Relaxed structures: Fm-3m RbF(100) on P4/nmm Bi2OS2(001)

1 cell of RbF(100) on 1 of Bi2OS2(001), with [01-1] along [100]; the film is strained by +0.0% and +0.0% in the plane and +0.3% along its normal. The learned potential PET-MAD placed the film on the substrate, for up to three pairs of terminations. DFT then relaxed up to 6 Å on each side of the interface, with the rest of the substrate held and the rest of the film rigid, and the same atoms of each slab alone.

The interface (8 Bi, 7 F, 4 O, 7 Rb and 8 S atoms), relaxed in r2SCAN+rVV10:
34
Lattice="3.9508 0 0 0 3.9508 0 0 0 60.48" pbc="T T F"
S 0.004 1.98 7.932
Bi 1.967 0.002 8.276
S 1.976 0.002 10.761
Bi 0 1.975 12.096
O 0 0 13.351
O 1.975 1.975 13.351
Bi 1.975 0 14.606
S 0 1.975 15.957
Bi 0 1.975 18.461
S 1.975 0 18.822
S 0 1.975 21.799
Bi 1.975 0 22.161
S 1.975 0 24.664
Bi 0 1.975 26.016
O 0 0 27.271
O 1.975 1.975 27.271
Bi 1.975 0 28.526
S 0.002 1.976 29.845
Bi 0.012 1.986 32.334
S 1.984 3.95 32.503
F 0.038 1.997 35.682
Rb 2.013 0.026 35.797
Rb 0.067 1.988 38.534
F 2.043 0.009 38.551
Rb 2.06 0.035 41.337
F 0.085 2.01 41.337
F 2.06 0.035 44.138
Rb 0.085 2.01 44.138
Rb 2.06 0.035 46.94
F 0.085 2.01 46.94
Rb 0.093 2.018 49.737
F 2.063 0.041 49.77
Rb 2.06 0.036 52.548
F 0.084 2.011 52.493

The strained slab of Fm-3m RbF(100) alone (7 F and 7 Rb atoms), relaxed in r2SCAN+rVV10:
14
Lattice="3.9508 0 0 0 3.9508 0 0 0 30.24" pbc="T T F"
Rb 2.059 0.036 6.71
F 0.084 2.011 6.764
F 2.059 0.037 9.494
Rb 0.084 2.011 9.524
Rb 2.06 0.035 12.32
F 0.085 2.01 12.32
F 2.06 0.035 15.121
Rb 0.085 2.01 15.121
Rb 2.06 0.035 17.923
F 0.085 2.01 17.923
Rb 0.093 2.018 20.72
F 2.063 0.041 20.752
Rb 2.06 0.036 23.53
F 0.084 2.011 23.476
